Relaxed structures from a DFT study of these cases:
- the reaction N-H* + Hf(NMe2)4 → N-Hf(NMe2)3* + HNMe2 (Hf(NMe2)4 = tetrakis(dimethylamido)hafnium) at a full inhibitor layer of hexafluoroacetylacetone (enol) (bound by Hhfac + NH2* → C5HO2F6* + NH3; 1.7 per nm²), less one molecule per cell, on amorphous Si3N4 with 4.3 NH2 and 4.3 NH per nm²
- tetrakis(dimethylamido)hafnium adsorbed on a full inhibitor layer of hexafluoroacetylacetone (enol) (bound by Hhfac + NH2* → C5HO2F6* + NH3; 1.7 per nm²), less one molecule per cell, on amorphous Si3N4 with 4.3 NH2 and 4.3 NH per nm²
- the reaction [C5HF6O2]* + Hf(NMe2)4 → NMe2* + [C5HF6O2]Hf(NMe2)3 (Hf(NMe2)4 = tetrakis(dimethylamido)hafnium) at a full inhibitor layer of hexafluoroacetylacetone (enol) (bound by Hhfac + NH2* → C5HO2F6* + NH3; 1.7 per nm²), less one molecule per cell, on amorphous Si3N4 with 4.3 NH2 and 4.3 NH per nm²
- tetrakis(dimethylamido)hafnium adsorbed on a full inhibitor layer of hexafluoroacetylacetone (enol) (bound by Hhfac + NH2* → C5HO2F6* + NH3; 1.7 per nm²) on amorphous Si3N4 with 4.3 NH2 and 4.3 NH per nm²
- the reaction N-H* + Hf(NMe2)4 → N-Hf(NMe2)3* + HNMe2 (Hf(NMe2)4 = tetrakis(dimethylamido)hafnium) at a full inhibitor layer of hexafluoroacetylacetone (enol) (bound by Hhfac + NH2* → C5HO2F6* + NH3; 1.7 per nm²) on amorphous Si3N4 with 4.3 NH2 and 4.3 NH per nm²
- the reaction [C5HF6O2]* + Hf(NMe2)4 → NMe2* + [C5HF6O2]Hf(NMe2)3 (Hf(NMe2)4 = tetrakis(dimethylamido)hafnium) at a full inhibitor layer of hexafluoroacetylacetone (enol) (bound by Hhfac + NH2* → C5HO2F6* + NH3; 1.7 per nm²) on amorphous Si3N4 with 4.3 NH2 and 4.3 NH per nm²

They can include metastable forms and reference structures, such as a clean host or a free molecule. Learned potentials proposed many of the starting structures, and made any amorphous part.

A slab (C18F12H50HfN48O4Si31), relaxed in r2SCAN+rVV10 with the first 39 atoms held:
164
Lattice="10.7284 0 0 0.5929 10.8538 0 0 0 30" pbc="T T F"
H 2.188 4.547 6
H 5.754 2.33 6.18
H 10.494 4.261 6.169
H 3.997 7.335 6.398
H 6.981 8.052 6.417
H 3.483 2.948 6.589
H 6.258 10.457 6.727
H 5.228 4.859 6.786
Si 1.007 4.577 6.898
H 1.956 8.568 7.009
H 10.335 1.802 7.178
N 3.734 6.919 7.282
Si 5.192 1.868 7.478
N 3.711 2.662 7.536
N 8.811 6.255 7.483
H 2.967 10.382 7.474
N 5.474 0.144 7.553
H 8.732 0.884 7.606
H 11.187 8.916 7.608
N 0.959 6.191 7.706
Si 7.428 7.49 7.714
N 8.138 0.096 7.828
Si 4.791 5.75 7.882
Si 2.231 7.385 7.867
N 10.335 8.554 8.019
N 1.193 3.546 8.275
Si 10.277 6.88 8.401
N 3.258 10.443 8.433
Si 10.619 2.415 8.501
N 6.178 6.616 8.522
Si 6.697 0.455 8.707
N 6.376 2.136 8.839
Si 2.889 3.427 8.774
Si 9.291 9.658 8.783
Si 8.696 4.95 8.914
N 7.897 8.588 8.904
N 9.094 3.269 8.985
N 3.942 4.813 9.137
N 2.371 7.853 9.543
Si 2.258 0.798 9.617
N 0.533 1.131 9.561
Si 3.491 9.257 9.623
Si 7.498 3.031 9.845
N 9.803 5.966 9.779
N 7.265 4.74 9.867
N 3.064 2.276 10.024
N 4.988 8.632 10.019
Si 6.651 8.924 10.037
Si 6.423 6.193 10.201
N 9.622 10.505 10.332
N 7.09 10.532 10.354
Si 3.926 5.088 10.823
N 3.441 10.558 10.791
Si 10.506 0.25 10.891
Si 1.966 7.05 11.107
N 7.053 7.574 11.066
N 5.018 6.278 11.236
N 2.312 5.328 11.3
Si 10.056 5.722 11.424
N 7.806 2.529 11.478
Si 3.675 2.443 11.649
N 4.652 3.792 11.62
Si 4.692 7.93 11.609
N 0.96 9.665 11.594
Si 8.407 10.356 11.585
N 10.552 4.096 11.762
N 0.388 7.031 11.778
N 3.035 7.976 12.138
Si 4.41 10.7 12.223
N 4.762 1.265 12.258
N 10.514 1.359 12.271
Si 9.445 2.783 12.253
Si 1.438 4.246 12.405
Si 7.979 7.45 12.448
Si 10.646 8.56 12.441
N 8.967 8.809 12.381
H 5.123 4.091 12.46
N 8.705 5.943 12.452
Si 6.531 1.687 12.593
N 2.242 2.703 12.646
N 5.264 9.246 12.612
Si 2.152 9.356 12.805
N 7.441 0.359 12.955
Si 1.301 1.349 13.18
H 8.616 5.274 13.21
N 2.952 10.826 13.254
H 5.23 9.076 13.609
O 6.964 7.364 13.824
N 9.088 3.278 13.88
N 0.895 8.83 13.872
N 1.252 4.848 14.01
N 6.29 2.645 14.079
H 0.804 5.746 14.136
H 5.357 3.021 14.175
H 6.96 3.408 14.161
H 9.923 3.67 14.315
F 5.057 5.459 14.317
H 8.756 2.527 14.466
H 6.845 9.611 14.467
H 2.031 4.763 14.648
H 0.981 8.144 14.606
H 7.519 0.462 14.711
O 0.813 1.584 14.797
C 6.809 6.855 15.003
F 4.521 7.453 14.954
H 5.228 0.047 15.056
H 3.668 1.939 15.066
O 9.816 7.004 15.059
H 3.695 3.71 15.166
C 5.356 6.439 15.198
H 9.313 9.561 15.207
C 6.627 10.216 15.343
N 7.243 0.136 15.683
C 3.563 2.786 15.747
O 3.807 10.142 15.698
C 0.749 1.186 16.033
C 7.67 6.693 16.04
C 9.093 6.88 16.029
H 2.531 2.796 16.104
C 8.9 10.058 16.089
H 6.291 9.616 16.189
F 9.293 2.01 16.381
F 5.1 5.97 16.421
C 2.875 10.032 16.463
F 0.197 3.41 16.611
F 2.256 7.733 16.614
H 9.705 10.573 16.605
C 1.249 0.14 16.746
H 7.378 3.995 16.658
C 10.567 2.138 16.811
H 8.481 9.316 16.766
N 4.481 2.71 16.859
Hf 6.168 1.609 17.026
H 7.223 6.387 16.971
C 2.842 8.724 17.309
C 9.796 6.916 17.418
F 10.708 5.945 17.512
F 10.428 8.089 17.574
F 4.088 8.322 17.6
H 0.831 0.055 17.74
C 7.631 3.959 17.729
H 3.805 4.549 17.68
H 8.706 4.176 17.804
C 4.012 3.515 17.978
F 10.551 1.926 18.134
H 7.087 4.78 18.222
N 7.277 2.686 18.306
N 5.527 0.3 18.41
H 3.076 3.107 18.388
F 8.944 6.788 18.453
F 2.184 8.854 18.474
H 3.515 0.856 18.577
H 8.08 10.393 18.626
H 4.749 3.53 18.784
H 6.799 9.171 18.759
C 7.064 10.215 18.99
C 4.259 0.266 19.11
H 4.48 10.094 19.207
C 7.557 2.634 19.719
H 8.631 2.747 19.921
H 4.354 0.67 20.129
H 7.227 1.685 20.139
H 7.095 10.308 20.084
H 7.041 3.444 20.259

A slab (C16F12H43HfN47O4Si31), relaxed in r2SCAN+rVV10 with the first 39 atoms held:
154
Lattice="10.7284 0 0 0.5929 10.8538 0 0 0 30" pbc="T T F"
H 2.188 4.547 6
H 5.754 2.33 6.18
H 10.494 4.261 6.169
H 3.997 7.335 6.398
H 6.981 8.052 6.417
H 3.483 2.948 6.589
H 6.258 10.457 6.727
H 5.228 4.859 6.786
Si 1.007 4.577 6.898
H 1.956 8.568 7.009
H 10.335 1.802 7.178
N 3.734 6.919 7.282
Si 5.192 1.868 7.478
N 3.711 2.662 7.536
N 8.811 6.255 7.483
H 2.967 10.382 7.474
N 5.474 0.144 7.553
H 8.732 0.884 7.606
H 11.187 8.916 7.608
N 0.959 6.191 7.706
Si 7.428 7.49 7.714
N 8.138 0.096 7.828
Si 4.791 5.75 7.882
Si 2.231 7.385 7.867
N 10.335 8.554 8.019
N 1.193 3.546 8.275
Si 10.277 6.88 8.401
N 3.258 10.443 8.433
Si 10.619 2.415 8.501
N 6.178 6.616 8.522
Si 6.697 0.455 8.707
N 6.376 2.136 8.839
Si 2.889 3.427 8.774
Si 9.291 9.658 8.783
Si 8.696 4.95 8.914
N 7.897 8.588 8.904
N 9.094 3.269 8.985
N 3.942 4.813 9.137
N 2.371 7.853 9.543
Si 2.261 0.799 9.613
N 0.538 1.136 9.559
Si 3.483 9.257 9.633
N 9.802 5.971 9.783
Si 7.493 3.027 9.859
N 7.269 4.743 9.881
N 3.074 2.273 10.012
N 4.98 8.625 9.982
Si 6.63 8.943 10.005
Si 6.413 6.198 10.206
N 7.09 10.537 10.331
N 9.624 10.523 10.323
Si 3.924 5.098 10.816
N 3.425 10.568 10.806
Si 10.513 0.247 10.884
Si 1.992 7.075 11.118
N 6.971 7.624 11.107
N 5.015 6.276 11.244
N 2.318 5.344 11.305
Si 10.063 5.731 11.428
N 7.794 2.499 11.503
Si 3.693 2.453 11.622
N 4.675 3.798 11.593
Si 4.778 7.955 11.623
N 0.964 9.659 11.579
Si 8.407 10.335 11.564
N 10.543 4.105 11.799
N 0.411 7.024 11.797
N 3.082 8.025 12.115
N 4.755 1.268 12.238
Si 4.39 10.709 12.247
N 10.523 1.363 12.261
Si 9.444 2.775 12.27
N 8.983 8.783 12.307
H 5.158 4.146 12.405
Si 1.447 4.268 12.408
N 8.676 5.934 12.417
Si 10.654 8.559 12.444
Si 7.975 7.454 12.45
Si 6.513 1.597 12.591
N 2.266 2.73 12.61
N 5.242 9.288 12.658
Si 2.155 9.363 12.799
N 7.344 0.237 12.963
H 6.173 9.514 13
Si 1.318 1.394 13.143
H 8.615 5.312 13.215
N 2.931 10.839 13.282
O 6.939 7.382 13.794
H 5.399 3.158 13.9
N 9.066 3.162 13.928
N 0.901 8.856 13.861
N 1.277 4.865 14.02
N 6.237 2.616 14.089
H 0.847 5.777 14.124
H 7.014 3.287 14.16
H 9.866 3.61 14.374
F 4.45 6.928 14.404
H 8.873 2.314 14.452
H 2.084 4.81 14.625
H 0.956 8.234 14.651
O 0.907 1.75 14.755
F 5.332 5.016 14.764
O 9.675 7.202 14.872
C 6.773 6.853 14.965
O 4.232 0.719 15.244
C 5.353 6.321 15.156
H 7.64 10.278 15.533
H 3.464 3.526 15.579
F 5.425 9.024 15.587
C 3.376 0.024 15.798
C 1.088 1.127 15.881
C 9.047 7.005 15.897
C 7.647 6.718 15.993
F 3.361 8.602 16.119
F 9.491 1.136 16.186
C 2.096 0.352 16.33
Hf 5.691 2.121 16.338
C 4.376 9.467 16.259
H 8.444 3.134 16.44
F 4.958 6.355 16.43
C 3.185 3.508 16.645
C 7.778 10.262 16.618
H 2.121 3.254 16.673
C 10.648 1.362 16.816
H 8.852 10.159 16.81
H 7.25 6.358 16.929
H 3.283 4.534 17.032
H 7.288 9.372 17.032
N 6.674 0.62 17.242
F 10.671 2.649 17.216
F 10.708 5.969 17.241
C 9.879 7.026 17.204
F 10.636 8.132 17.242
H 2.452 10.653 17.232
N 6.629 3.65 17.341
C 8.071 3.607 17.344
N 4.004 2.557 17.362
H 8.521 4.607 17.38
F 4.695 9.498 17.572
F 10.668 0.602 17.917
H 8.465 3.058 18.212
F 9.128 7.003 18.316
H 5.08 4.583 18.413
C 6.151 4.408 18.476
H 6.648 5.386 18.552
C 6.984 0.642 18.659
H 2.536 1.933 18.74
C 3.561 2.33 18.715
H 8.063 0.53 18.833
H 6.662 1.581 19.116
H 4.21 1.606 19.212
H 7.073 10.672 19.184
H 3.56 3.252 19.316
H 6.358 3.895 19.43

A slab (C10F12H26N44O4Si31), relaxed in r2SCAN+rVV10 with the first 39 atoms held:
127
Lattice="10.7284 0 0 0.5929 10.8538 0 0 0 25" pbc="T T F"
H 2.188 4.547 6
H 5.754 2.33 6.18
H 10.494 4.261 6.169
H 3.997 7.335 6.398
H 6.981 8.052 6.418
H 3.483 2.948 6.589
H 6.258 10.457 6.727
H 5.228 4.859 6.786
Si 1.007 4.577 6.898
H 1.956 8.568 7.009
H 10.335 1.802 7.179
N 3.734 6.919 7.282
Si 5.192 1.868 7.478
N 3.711 2.662 7.536
N 8.811 6.255 7.483
H 2.967 10.382 7.474
N 5.474 0.144 7.553
H 8.732 0.884 7.606
H 11.187 8.916 7.608
N 0.959 6.191 7.706
Si 7.428 7.49 7.714
N 8.138 0.096 7.828
Si 4.791 5.75 7.882
Si 2.231 7.385 7.867
N 10.335 8.554 8.019
N 1.193 3.546 8.275
Si 10.277 6.88 8.401
N 3.258 10.443 8.433
Si 10.619 2.415 8.501
N 6.178 6.616 8.522
Si 6.697 0.455 8.707
N 6.376 2.136 8.839
Si 2.889 3.427 8.774
Si 9.291 9.658 8.783
Si 8.696 4.95 8.914
N 7.897 8.588 8.904
N 9.094 3.269 8.985
N 3.942 4.813 9.137
N 2.371 7.853 9.543
Si 2.26 0.798 9.613
N 0.535 1.127 9.553
Si 3.482 9.261 9.631
Si 7.501 3.027 9.841
N 9.799 5.971 9.785
N 7.27 4.737 9.883
N 3.074 2.264 10
N 4.982 8.645 10.025
Si 6.642 8.918 10.036
Si 6.422 6.193 10.209
N 7.101 10.529 10.348
N 9.639 10.503 10.324
Si 3.915 5.102 10.826
N 3.42 10.562 10.807
Si 10.525 0.249 10.89
Si 1.95 7.07 11.117
N 7.055 7.583 11.078
N 5.011 6.294 11.227
N 2.291 5.349 11.288
Si 10.03 5.737 11.441
N 7.804 2.461 11.459
Si 8.417 10.33 11.521
Si 3.665 2.456 11.623
N 4.63 3.805 11.608
Si 4.693 7.941 11.624
N 0.957 9.664 11.612
N 10.523 4.11 11.786
N 11.094 7.047 11.796
N 3.033 7.993 12.146
N 4.757 1.272 12.223
Si 4.4 10.71 12.241
N 10.507 1.353 12.254
Si 9.447 2.769 12.273
Si 1.433 4.254 12.395
N 8.94 8.848 12.406
H 5.099 4.018 12.486
N 8.674 5.964 12.469
Si 7.943 7.472 12.497
Si 10.633 8.575 12.476
Si 6.47 1.782 12.56
N 2.218 2.702 12.575
N 5.284 9.27 12.605
Si 2.149 9.366 12.833
N 7.4 0.39 12.901
Si 1.303 1.378 13.168
H 8.576 5.276 13.209
N 2.959 10.834 13.3
H 5.454 9.129 13.592
N 6.215 2.889 13.827
H 7.914 10.707 13.753
N 9.097 3.215 13.914
O 6.955 7.456 13.894
N 0.889 8.85 13.89
N 1.32 4.808 14.021
H 6.993 3.405 14.213
H 1.036 5.762 14.198
F 4.674 5.884 14.176
H 9.934 3.61 14.342
H 8.777 2.459 14.511
H 5.443 2.741 14.466
H 2.07 4.535 14.643
H 0.935 8.222 14.677
O 0.782 1.652 14.754
C 6.773 6.673 14.93
O 9.694 7.087 14.943
C 5.285 6.474 15.212
O 3.573 2.149 15.322
F 4.697 7.673 15.396
F 5.781 10.584 15.395
F 9.447 0.194 15.521
C 9.1 6.379 15.732
C 0.951 0.931 15.834
C 7.683 6.116 15.765
C 3.391 1.153 15.997
F 5.056 5.734 16.299
C 2.124 0.611 16.428
C 4.669 0.399 16.454
C 10.354 0.5 16.453
H 7.305 5.499 16.567
F 9.816 4.366 16.791
F 0.462 6.045 16.826
F 5.602 1.253 16.879
C 9.906 5.704 16.872
F 9.847 1.519 17.179
F 11.085 10.303 17.27
H 2.7 10.779 17.261
F 5.044 10.355 17.424
F 9.415 6.07 18.07

A slab (C18F12H50HfN48O4Si31), relaxed in r2SCAN+rVV10 with the first 39 atoms held:
164
Lattice="10.7284 0 0 0.5929 10.8538 0 0 0 30" pbc="T T F"
H 2.188 4.547 6
H 5.754 2.33 6.18
H 10.494 4.261 6.169
H 3.997 7.335 6.398
H 6.981 8.052 6.418
H 3.483 2.948 6.589
H 6.258 10.457 6.727
H 5.228 4.859 6.786
Si 1.007 4.577 6.898
H 1.956 8.568 7.009
H 10.335 1.802 7.178
N 3.734 6.919 7.282
Si 5.192 1.868 7.478
N 3.711 2.662 7.536
N 8.811 6.255 7.483
H 2.967 10.382 7.474
N 5.474 0.144 7.553
H 8.732 0.884 7.606
H 11.187 8.916 7.608
N 0.959 6.191 7.706
Si 7.428 7.49 7.714
N 8.138 0.096 7.828
Si 4.791 5.75 7.882
Si 2.231 7.385 7.867
N 10.335 8.554 8.019
N 1.193 3.546 8.275
Si 10.277 6.88 8.401
N 3.258 10.443 8.433
Si 10.619 2.415 8.501
N 6.178 6.616 8.522
Si 6.697 0.455 8.707
N 6.376 2.136 8.839
Si 2.889 3.427 8.774
Si 9.291 9.658 8.783
Si 8.696 4.95 8.914
N 7.897 8.588 8.904
N 9.094 3.269 8.985
N 3.942 4.813 9.137
N 2.371 7.853 9.543
Si 2.255 0.798 9.615
N 0.531 1.13 9.559
Si 3.482 9.262 9.632
Si 7.5 3.027 9.836
N 9.801 5.965 9.782
N 7.271 4.736 9.884
N 3.063 2.268 10.008
N 4.981 8.638 10.021
Si 6.641 8.915 10.036
Si 6.423 6.192 10.209
N 7.102 10.528 10.347
N 9.644 10.499 10.326
Si 3.918 5.102 10.826
N 3.42 10.563 10.804
Si 10.525 0.258 10.905
Si 1.955 7.069 11.116
N 7.066 7.576 11.071
N 5.016 6.291 11.242
N 2.298 5.347 11.29
Si 10.04 5.735 11.436
N 7.8 2.457 11.453
Si 8.42 10.325 11.516
Si 3.657 2.456 11.631
N 4.638 3.799 11.597
Si 4.687 7.944 11.623
N 0.959 9.674 11.626
N 10.536 4.109 11.789
N 11.095 7.052 11.773
N 3.032 7.996 12.149
N 4.753 1.27 12.229
Si 4.387 10.708 12.244
N 10.496 1.359 12.268
Si 9.447 2.777 12.271
Si 1.441 4.257 12.41
N 8.939 8.845 12.411
Si 6.468 1.772 12.535
H 5.104 4.027 12.469
N 8.693 5.966 12.477
Si 7.949 7.465 12.49
Si 10.635 8.571 12.465
N 2.242 2.711 12.623
N 5.302 9.277 12.583
N 7.405 0.389 12.899
Si 2.146 9.368 12.854
Si 1.279 1.396 13.245
H 8.597 5.264 13.207
N 2.97 10.824 13.315
H 5.468 9.134 13.57
H 7.865 10.675 13.724
N 6.221 2.861 13.823
N 9.055 3.281 13.888
O 6.951 7.45 13.885
N 0.876 8.818 13.889
N 1.303 4.884 14.006
H 0.886 5.797 14.131
H 6.93 3.494 14.162
H 9.93 3.538 14.348
H 5.415 2.778 14.42
H 8.618 2.576 14.471
F 4.736 5.539 14.485
H 2.101 4.791 14.619
H 9.702 0.661 14.707
H 0.935 8.169 14.657
N 0.78 1.72 14.858
C 6.739 6.72 14.948
F 4.555 7.647 14.928
O 9.726 6.93 15.046
H 5.626 0.38 15.233
C 5.242 6.542 15.233
H 2.628 2.593 15.345
C 10.449 0.927 15.455
H 6.165 9.505 15.63
C 1.81 2.047 15.821
C 7.611 6.128 15.8
C 9.049 6.242 15.784
H 4.701 10.493 15.771
C 5.785 10.495 15.929
H 0.693 10.839 15.877
H 2.242 1.137 16.279
H 9.968 1.492 16.266
H 5.255 3.714 16.411
F 4.997 6.254 16.514
H 1.405 2.672 16.626
H 7.176 5.557 16.61
F 2.331 7.992 16.572
F 9.395 4.11 16.811
F 0.337 5.492 16.84
H 7.565 0.391 16.87
H 6.208 2.305 16.927
C 9.743 5.41 16.899
C 5.619 3.149 17.282
H 7.858 9.557 17.305
N 6.133 10.784 17.301
C 7.551 10.594 17.523
F 11.143 8.25 17.551
H 3.281 4.377 17.656
C 1.742 8.322 17.727
H 6.289 3.825 17.838
N 4.517 2.716 18.122
F 9.343 5.846 18.11
C 2.186 9.717 18.189
O 3.433 9.907 18.152
C 3.741 3.88 18.523
Hf 4.185 0.753 18.586
F 2.091 7.406 18.643
H 10.899 10.348 18.564
C 1.214 10.612 18.621
H 7.813 10.823 18.557
H 4.388 4.626 19.006
C 1.005 1.007 19.105
F 9.433 1.665 19.139
O 2.182 1.429 19.212
F 0.203 3.231 19.211
H 2.95 3.612 19.218
C 10.654 1.983 19.597
H 5.182 9.35 20.226
N 5.139 0.531 20.334
H 5.844 2.46 20.716
F 10.602 1.967 20.94
H 6.791 9.638 20.896
C 5.765 10.03 20.858
C 5.905 1.457 21.137
H 6.965 1.166 21.178
H 5.349 9.978 21.873
H 5.536 1.49 22.173

A slab (C7F6H31N45O2Si31), relaxed in r2SCAN+rVV10 with the first 39 atoms held:
122
Lattice="10.7284 0 0 0.5929 10.8538 0 0 0 30" pbc="T T F"
H 2.188 4.547 6
H 5.754 2.33 6.18
H 10.494 4.261 6.169
H 3.997 7.335 6.398
H 6.981 8.052 6.417
H 3.483 2.948 6.589
H 6.258 10.457 6.727
H 5.228 4.859 6.786
Si 1.007 4.577 6.898
H 1.956 8.568 7.009
H 10.335 1.802 7.178
N 3.734 6.919 7.282
Si 5.192 1.868 7.478
N 3.711 2.662 7.536
N 8.811 6.255 7.483
H 2.967 10.382 7.474
N 5.474 0.144 7.553
H 8.732 0.884 7.606
H 11.187 8.916 7.608
N 0.959 6.191 7.706
Si 7.428 7.49 7.714
N 8.138 0.096 7.828
Si 4.791 5.75 7.882
Si 2.231 7.385 7.867
N 10.335 8.554 8.019
N 1.193 3.546 8.275
Si 10.277 6.88 8.401
N 3.258 10.443 8.433
Si 10.619 2.415 8.501
N 6.178 6.616 8.522
Si 6.697 0.455 8.707
N 6.376 2.136 8.839
Si 2.889 3.427 8.774
Si 9.291 9.658 8.783
Si 8.696 4.95 8.914
N 7.897 8.588 8.904
N 9.094 3.269 8.985
N 3.942 4.813 9.137
N 2.371 7.853 9.543
Si 2.255 0.798 9.616
N 0.531 1.131 9.56
Si 3.482 9.262 9.632
Si 7.5 3.027 9.838
N 9.801 5.966 9.782
N 7.27 4.736 9.883
N 3.064 2.268 10.008
N 4.982 8.644 10.028
Si 6.643 8.915 10.036
Si 6.422 6.192 10.208
N 7.1 10.527 10.348
N 9.642 10.504 10.326
Si 3.916 5.102 10.824
N 3.422 10.563 10.804
Si 10.526 0.258 10.907
Si 1.953 7.069 11.116
N 7.065 7.576 11.072
N 5.012 6.293 11.23
N 2.296 5.348 11.287
Si 10.038 5.733 11.436
N 7.797 2.458 11.457
Si 8.419 10.329 11.518
Si 3.655 2.456 11.632
N 4.636 3.799 11.598
Si 4.685 7.942 11.625
N 0.959 9.669 11.617
N 10.534 4.107 11.788
N 11.094 7.051 11.778
N 4.752 1.27 12.231
N 3.03 7.994 12.15
Si 4.387 10.706 12.247
N 10.496 1.354 12.274
Si 9.449 2.773 12.275
Si 1.439 4.257 12.407
N 8.938 8.848 12.409
Si 6.464 1.776 12.54
H 5.101 4.025 12.473
N 8.687 5.964 12.472
Si 7.948 7.466 12.491
Si 10.634 8.574 12.466
N 2.238 2.713 12.62
N 5.292 9.267 12.607
Si 2.147 9.374 12.848
N 7.399 0.392 12.903
H 8.592 5.265 13.204
Si 1.279 1.398 13.256
N 2.97 10.826 13.311
H 5.402 9.111 13.601
H 7.852 10.674 13.724
N 6.217 2.881 13.824
N 9.057 3.267 13.896
O 6.956 7.438 13.894
N 0.878 8.834 13.885
N 1.301 4.907 13.999
H 0.969 5.86 14.079
H 6.966 3.456 14.178
F 4.677 5.826 14.152
H 9.931 3.546 14.346
H 8.664 2.532 14.473
H 5.449 2.749 14.462
H 2.081 4.769 14.624
H 0.921 8.215 14.679
H 9.773 0.606 14.785
N 0.806 1.747 14.866
C 6.77 6.636 14.912
O 9.692 7.062 14.984
C 5.28 6.43 15.184
H 2.655 2.648 15.277
F 4.68 7.623 15.359
C 10.5 0.961 15.516
C 7.672 6.06 15.743
C 9.09 6.322 15.735
C 1.852 2.125 15.799
H 0.186 0.076 16.018
H 2.29 1.249 16.301
H 9.985 1.568 16.273
F 5.045 5.692 16.276
H 7.284 5.429 16.53
H 1.451 2.796 16.568
F 9.761 4.275 16.776
F 0.438 5.928 16.844
C 9.877 5.613 16.869
F 9.38 5.973 18.069

A molecule (C11F6H19HfN3O2), relaxed in r2SCAN+rVV10:
42
C11F6H19HfN3O2
O -0.874 -1.298 -1.128
C -1.944 -1.918 -0.889
C -2.741 -1.806 0.246
C -2.36 -0.929 1.258
O -1.339 -0.196 1.257
C -3.218 -0.797 2.521
F -2.497 -1.125 3.602
F -4.301 -1.584 2.492
F -3.629 0.469 2.669
C -2.354 -2.883 -2.009
F -1.39 -3.793 -2.205
F -3.491 -3.536 -1.739
F -2.525 -2.21 -3.155
H -3.64 -2.392 0.341
Hf 0.338 0.199 -0.072
C -0.524 2.9 1.138
N -0.112 2.182 -0.052
C -0.022 3.077 -1.19
H -1.506 3.374 0.999
H -0.604 2.231 1.996
H 0.19 3.695 1.397
H 0.271 2.532 -2.089
H 0.714 3.877 -1.019
H -0.987 3.564 -1.39
C 1.44 -0.011 2.806
N 1.643 -0.315 1.402
C 2.922 -0.969 1.2
H 0.466 0.451 2.975
H 2.211 0.675 3.186
H 1.481 -0.922 3.42
H 3.068 -1.22 0.149
H 3.758 -0.329 1.52
H 2.987 -1.899 1.781
C 1.439 -0.718 -3.002
N 1.452 0.016 -1.76
C 2.602 0.903 -1.678
H 0.572 -1.374 -3.046
H 1.405 -0.039 -3.866
H 2.344 -1.332 -3.113
H 2.607 1.458 -0.73
H 3.548 0.347 -1.735
H 2.6 1.646 -2.488

A slab (C13F6H51HfN49O2Si31), relaxed in r2SCAN+rVV10 with the first 39 atoms held:
153
Lattice="10.7284 0 0 0.5929 10.8538 0 0 0 27.5" pbc="T T F"
H 2.188 4.547 6
H 5.754 2.33 6.18
H 10.494 4.261 6.169
H 3.997 7.335 6.398
H 6.981 8.052 6.417
H 3.483 2.948 6.589
H 6.258 10.457 6.727
H 5.228 4.859 6.786
Si 1.007 4.577 6.898
H 1.956 8.568 7.009
H 10.335 1.802 7.178
N 3.734 6.919 7.282
Si 5.192 1.868 7.478
N 3.711 2.662 7.536
N 8.811 6.255 7.483
H 2.967 10.382 7.474
N 5.474 0.144 7.553
H 8.732 0.884 7.605
H 11.187 8.916 7.608
N 0.959 6.191 7.706
Si 7.428 7.49 7.714
N 8.138 0.096 7.828
Si 4.791 5.75 7.882
Si 2.231 7.385 7.867
N 10.335 8.554 8.019
N 1.193 3.546 8.275
Si 10.277 6.88 8.401
N 3.258 10.443 8.433
Si 10.619 2.415 8.501
N 6.178 6.616 8.522
Si 6.697 0.455 8.707
N 6.376 2.136 8.839
Si 2.889 3.427 8.774
Si 9.291 9.658 8.783
Si 8.696 4.95 8.914
N 7.897 8.588 8.904
N 9.094 3.269 8.985
N 3.942 4.813 9.137
N 2.371 7.853 9.543
Si 2.253 0.797 9.611
N 0.531 1.134 9.563
Si 3.47 9.264 9.638
Si 7.497 3.028 9.848
N 9.79 5.979 9.787
N 7.275 4.745 9.896
N 3.079 2.258 9.99
N 4.974 8.643 9.984
Si 6.627 8.929 10.007
Si 6.414 6.201 10.216
N 7.102 10.531 10.345
N 9.647 10.501 10.315
Si 3.918 5.086 10.827
N 3.389 10.565 10.816
Si 10.524 0.25 10.9
Si 1.985 7.072 11.115
N 6.967 7.634 11.123
N 5.004 6.279 11.234
N 2.299 5.344 11.282
Si 10.036 5.747 11.442
N 7.789 2.45 11.467
Si 8.427 10.297 11.505
Si 3.652 2.441 11.616
N 4.632 3.784 11.608
Si 4.764 7.952 11.613
N 0.949 9.663 11.63
N 10.516 4.112 11.781
N 0.397 7.036 11.776
N 3.073 8.017 12.136
N 4.727 1.249 12.228
N 10.474 1.348 12.271
Si 9.434 2.778 12.275
Si 4.331 10.71 12.278
Si 1.432 4.247 12.377
Si 10.631 8.548 12.448
N 8.951 8.822 12.365
N 2.196 2.686 12.543
H 5.089 3.999 12.49
N 8.713 6.01 12.497
Si 6.439 1.749 12.552
Si 7.894 7.482 12.558
N 5.218 9.283 12.679
H 6.181 9.572 12.83
N 7.282 0.289 12.876
Si 2.132 9.345 12.856
Si 1.278 1.384 13.183
H 8.559 5.286 13.193
N 2.905 10.828 13.334
N 6.224 2.833 13.838
H 8.127 10.81 13.797
N 9.075 3.25 13.905
N 0.864 8.782 13.888
N 1.365 4.812 14.003
N 6.955 7.406 14.023
H 6.059 7.884 14.002
H 6.985 3.399 14.182
H 1.192 5.795 14.164
H 6.752 6.43 14.22
H 9.893 3.686 14.33
H 8.75 2.525 14.533
H 5.446 2.724 14.477
H 4.406 5.532 14.458
H 2.112 4.487 14.604
O 0.788 1.759 14.741
H 0.946 8.151 14.671
H 3.353 7.809 14.996
H 9.893 6.386 15.087
H 5.459 9.895 15.118
O 3.553 2.367 15.317
F 9.559 0.178 15.534
H 5.817 0.488 15.503
C 4.672 5.514 15.532
H 9.373 8.024 15.528
H 5.564 4.89 15.648
C 0.907 1.246 15.939
C 9.579 7.027 15.929
C 5.948 10.437 15.932
C 3.697 7.639 16.031
H 3.854 4.997 16.056
N 4.896 6.832 16.068
C 3.213 1.966 16.416
C 10.297 0.761 16.484
H 8.958 4.454 16.49
H 3.862 8.621 16.487
N 8.422 6.499 16.611
H 10.448 7.114 16.608
H 2.867 7.161 16.579
N 6.902 9.616 16.626
H 5.137 10.796 16.599
C 1.987 1.28 16.751
Hf 6.676 7.568 16.768
F 9.593 1.826 16.934
H 7.463 0.418 17.241
C 8.689 5.222 17.231
F 5.351 2.601 17.272
F 11.028 10.758 17.5
C 4.091 2.364 17.635
H 1.878 0.881 17.75
C 7.6 10.362 17.655
H 7.809 4.868 17.775
H 9.523 5.279 17.949
H 8.403 9.762 18.093
F 3.593 3.499 18.169
H 6.933 10.676 18.471
F 4.096 1.437 18.606
H 4.333 6.741 18.699
N 6.37 7.236 18.754
H 8.397 7.581 19.198
C 5.139 6.869 19.423
C 7.454 7.367 19.708
H 5.25 5.922 19.973
H 4.829 7.63 20.155
H 7.594 6.438 20.282
H 7.27 8.173 20.434
